Relaxed surfaces of Zn4GaIn15O4N16 (P1)

Miller indices refer to the conventional cell with roughly a = 17.3 Å, b = 6.0 Å, c = 5.6 Å, alpha = 90.0°, beta = 90.0°, gamma = 90.0°. A slab's termination, or an adsorbate's site, needn't be the most stable one. Unless it was free, the lattice is the bulk crystal's, which may come from another functional.

A (100) slab (1 Ga, 15 In, 16 N, 4 O and 4 Zn atoms), relaxed in r2SCAN+rVV10 with the first 16 atoms held:
40
Lattice="5.5795 0 0 -0.0029 5.9806 0 0 0 30.1516" pbc="T T F"
N 3.413 1.025 12.508
In 5.561 1.019 12.524
N 0.618 4.955 12.504
In 2.769 4.966 12.523
N 0.605 1.952 14.346
In 2.741 2.004 14.275
N 3.394 4.036 14.345
In 5.532 3.987 14.293
O 3.482 0.919 15.974
Zn 5.576 1.022 15.988
Zn 2.787 4.964 15.986
O 0.684 5.057 16.018
N 0.605 1.95 17.63
N 3.396 4.039 17.625
In 2.743 2.006 17.67
In 5.534 3.987 17.746
O 0.716 2.118 7.304
O 3.505 3.86 7.303
Zn 2.59 2.21 7.552
Zn 5.379 3.767 7.552
N 3.395 1.034 8.861
In 5.521 0.971 8.881
N 0.603 4.944 8.861
In 2.728 5.006 8.88
N 0.61 1.952 10.693
In 2.763 1.979 10.702
N 3.398 4.027 10.694
In 5.55 3.999 10.701
In 2.769 4.977 19.439
N 3.404 1.041 19.456
In 5.562 1.025 19.45
N 0.605 4.933 19.562
N 0.614 2.174 21.201
N 3.614 4.029 21.2
Ga 5.562 4.019 21.216
In 2.768 2.071 21.267
In 5.431 0.896 22.749
N 0.617 4.936 22.783
In 2.668 5.142 22.755
N 3.395 1.091 23.066

A (100) slab (1 Ga, 15 In, 16 N, 4 O and 4 Zn atoms), relaxed in r2SCAN+rVV10 with the first 16 atoms held:
40
Lattice="5.5795 0 0 -0.0029 5.9806 0 0 0 30.0699" pbc="T T F"
In 2.766 2.034 12.404
N 0.607 2.151 12.384
N 3.602 4.003 12.383
Ga 5.548 4 12.4
N 0.587 4.902 14.022
In 5.531 0.986 14.066
In 2.74 4.977 14.073
N 3.393 1.022 14.178
Zn 0.001 4.013 15.723
Zn 2.786 1.969 15.803
O 0.688 2.064 15.777
O 3.478 3.906 15.784
N 3.396 1.038 17.437
N 0.6 4.934 17.384
In 5.531 0.99 17.485
In 2.739 4.989 17.484
O 3.499 0.865 7.228
O 0.713 5.101 7.336
Zn 5.366 0.772 7.519
Zn 2.596 5.196 7.515
N 0.601 1.944 8.824
In 2.727 2.011 8.808
N 3.394 4.018 8.821
In 5.521 3.956 8.914
N 3.395 1.023 10.613
In 5.552 1.004 10.668
In 2.759 4.96 10.66
N 0.594 4.911 10.774
In 2.767 1.981 19.245
In 5.555 4.002 19.213
N 0.617 1.959 19.264
N 3.406 4.025 19.264
N 0.624 4.952 21.048
N 3.416 1.03 21.074
In 5.561 1.003 21.107
In 2.768 4.98 21.106
In 2.641 2.139 22.723
In 5.429 3.846 22.703
N 0.599 1.915 22.938
N 3.389 4.073 22.938

A (110) slab (2 Ga, 30 In, 32 N, 8 O and 8 Zn atoms), relaxed in r2SCAN+rVV10 with the first 32 atoms held:
80
Lattice="5.5795 0 0 -0.0071 18.3534 0 0 0 24.9804" pbc="T T F"
In 5.524 17.109 10.621
In 5.53 7.803 10.664
N 3.392 7.934 10.674
N 3.389 17.17 10.651
Zn 2.786 0.664 11.001
Zn 2.783 9.785 11.016
O 0.688 0.72 11.082
O 0.68 9.785 11.115
Ga 5.548 4.542 11.816
N 3.602 4.559 11.812
N 3.406 13.738 11.816
In 5.554 13.72 11.816
In 2.766 6.513 12.144
N 0.614 15.75 12.123
In 2.763 15.762 12.127
N 0.603 6.378 12.154
O 3.478 1.311 12.826
O 3.475 10.426 12.843
Zn 0.001 1.404 12.908
Zn 5.569 10.446 12.945
N 0.587 3.302 13.195
In 2.74 3.278 13.283
N 0.598 12.3 13.29
In 2.734 12.385 13.317
In 5.553 16.444 14.044
N 3.404 7.187 14.066
In 5.556 7.166 14.073
N 3.404 16.416 14.061
N 0.6 0.133 14.318
In 2.739 0.056 14.403
N 0.598 9.195 14.356
In 2.736 9.174 14.422
O 3.561 8.551 7.361
O 3.552 17.793 7.351
N 0.563 1.38 7.591
Zn 5.468 8.683 7.602
N 0.571 10.459 7.579
Zn 5.458 17.948 7.597
In 2.589 1.19 7.825
In 2.594 10.302 7.838
N 3.378 5.172 8.291
N 3.386 14.402 8.285
In 5.432 14.512 8.503
In 5.417 5.289 8.569
N 0.628 16.474 8.645
In 2.77 7.141 8.715
N 0.635 7.233 8.676
In 2.766 16.367 8.699
In 5.527 2.025 9.514
In 5.533 11.104 9.501
N 3.407 1.94 9.612
N 3.408 11.075 9.625
In 2.779 13.106 9.842
In 2.772 3.949 9.911
N 0.635 13.093 9.864
N 0.625 3.981 10.057
N 3.411 3.863 15.224
In 5.536 3.926 15.172
N 3.405 13.03 15.249
In 5.532 13.047 15.203
N 0.616 15.044 15.593
In 2.769 15.031 15.644
In 2.781 5.841 15.689
N 0.626 5.89 15.721
In 5.555 0.701 16.348
N 3.422 0.735 16.359
Zn 2.666 2.5 16.352
In 5.547 9.821 16.361
N 3.41 9.884 16.378
Zn 2.657 11.654 16.369
O 0.766 2.613 16.564
O 0.753 11.737 16.618
Ga 5.429 6.823 17.202
In 5.428 15.913 17.391
N 3.64 6.533 17.501
N 3.388 15.669 17.589
In 2.671 8.351 17.678
In 2.646 17.612 17.689
N 0.618 8.401 17.809
N 0.604 17.775 17.926

A (1-10) slab (2 Ga, 30 In, 32 N, 8 O and 8 Zn atoms), relaxed in r2SCAN+rVV10 with the first 32 atoms held:
80
Lattice="5.5795 0 0 -0.0014 18.3638 0 0 0 25.1228" pbc="T T F"
N 3.393 1.226 10.647
In 5.531 1.344 10.649
N 3.393 10.364 10.648
In 5.531 10.429 10.618
Zn 2.786 8.509 10.989
Zn 2.785 17.745 11.011
O 0.683 8.449 11.067
O 0.687 17.739 11.109
N 3.407 4.584 11.791
In 5.559 4.564 11.784
N 3.41 13.81 11.819
In 5.559 13.843 11.824
N 0.617 11.804 12.118
In 2.768 11.782 12.121
In 2.766 2.572 12.182
N 0.607 2.554 12.3
O 3.478 7.889 12.823
O 3.476 17.13 12.848
Zn 5.572 7.842 12.915
Zn 0 17.153 12.969
In 2.739 5.93 13.296
N 0.601 5.987 13.256
In 2.738 15.17 13.317
N 0.599 15.283 13.297
N 3.602 1.95 14.05
Ga 5.548 1.934 14.042
In 5.557 11.117 14.043
N 3.409 11.131 14.054
N 0.601 9.09 14.33
In 2.74 0.034 14.419
N 0.587 0.107 14.365
In 2.737 9.141 14.403
O 3.571 9.781 7.343
O 3.573 0.675 7.36
Zn 5.48 0.612 7.629
N 0.583 7.863 7.555
Zn 5.477 9.637 7.582
N 0.587 17.202 7.611
In 2.604 8.032 7.811
In 2.615 17.288 7.847
N 3.394 13.152 8.283
N 3.623 3.956 8.353
In 5.438 13.043 8.512
N 0.633 2.094 8.706
In 2.779 2.082 8.711
Ga 5.405 3.804 8.708
N 0.64 11.09 8.654
In 2.776 11.19 8.703
In 5.535 7.14 9.437
In 5.542 16.45 9.485
N 3.415 7.237 9.591
N 3.419 16.467 9.613
N 0.64 5.129 9.795
In 2.789 5.214 9.815
In 2.785 14.444 9.842
N 0.642 14.466 9.864
In 5.535 5.21 15.142
N 3.412 5.277 15.218
N 3.408 14.506 15.245
In 5.534 14.494 15.197
N 0.614 3.185 15.443
In 2.771 3.277 15.586
N 0.621 12.502 15.6
In 2.774 12.506 15.646
Zn 2.656 6.638 16.343
N 3.416 8.408 16.342
In 5.553 8.437 16.335
In 5.548 17.73 16.347
Zn 2.664 15.888 16.355
N 3.411 17.66 16.356
O 0.754 6.51 16.568
O 0.76 15.818 16.585
In 5.427 2.433 17.311
In 5.435 11.59 17.379
N 3.391 2.698 17.548
N 3.395 11.834 17.577
In 2.64 0.76 17.712
In 2.651 9.891 17.673
N 0.608 9.726 17.909
N 0.598 0.607 17.965

A (010) slab (2 Ga, 30 In, 32 N, 8 O and 8 Zn atoms), relaxed in r2SCAN+rVV10 with the first 40 atoms held:
80
Lattice="5.5795 0 0 -0.0043 17.3572 0 0 0 24.5501" pbc="T T F"
In 5.531 1.762 10.233
O 3.478 8.658 10.156
In 5.527 15.7 10.233
N 3.393 1.65 10.268
N 3.407 5.197 10.257
In 5.559 5.175 10.257
Zn 5.572 8.643 10.259
N 3.409 12.124 10.265
In 5.557 12.107 10.259
N 3.392 15.748 10.282
Zn 2.786 0.024 11.214
N 0.601 7.001 11.185
In 2.739 6.96 11.241
N 0.601 10.284 11.19
In 2.737 10.356 11.243
N 0.617 13.926 11.211
In 2.766 13.936 11.219
O 0.688 0.05 11.309
In 2.766 3.422 11.282
N 0.607 3.443 11.4
O 3.478 0.041 13.151
Ga 5.548 3.425 13.248
In 5.53 6.882 13.222
In 5.528 10.336 13.225
Zn 0.001 0.101 13.258
N 3.602 3.442 13.251
N 3.392 7.003 13.274
N 3.39 10.284 13.274
N 3.407 13.924 13.259
In 5.556 13.956 13.253
N 0.587 1.802 14.148
In 2.74 1.751 14.223
N 0.603 5.05 14.167
In 2.766 5.181 14.201
Zn 2.783 8.642 14.201
N 0.614 12.124 14.195
In 2.765 12.104 14.206
In 2.735 15.697 14.233
N 0.596 15.797 14.178
O 0.68 8.61 14.294
N 3.621 3.444 7.242
N 3.39 13.933 7.179
O 3.565 0.039 7.339
N 3.356 7 7.273
N 3.356 10.307 7.273
In 5.426 13.968 7.402
In 5.365 6.874 7.477
In 5.369 10.357 7.479
Zn 5.452 0.104 7.601
Ga 5.397 3.427 7.599
In 2.801 5.169 8.12
Zn 2.805 8.653 8.087
In 2.8 12.138 8.126
N 0.639 1.812 8.158
In 2.781 1.776 8.176
N 0.653 5.053 8.154
N 0.655 12.151 8.166
In 2.774 15.665 8.193
N 0.641 15.778 8.168
O 0.714 8.612 8.269
In 5.551 1.768 16.247
O 3.498 8.663 16.172
N 3.424 1.669 16.281
N 3.434 5.18 16.291
In 5.573 5.169 16.314
N 3.436 12.139 16.296
In 5.575 12.131 16.332
In 5.552 15.649 16.267
N 3.425 15.709 16.293
Zn 5.574 8.657 16.354
Zn 2.647 0.012 16.867
In 2.56 6.95 16.986
In 2.558 10.369 16.998
O 0.758 0.034 17.097
In 2.605 3.414 17.129
In 2.618 13.933 17.076
N 0.547 7.003 17.159
N 0.546 10.3 17.192
N 0.582 13.921 17.292
N 0.573 3.434 17.378
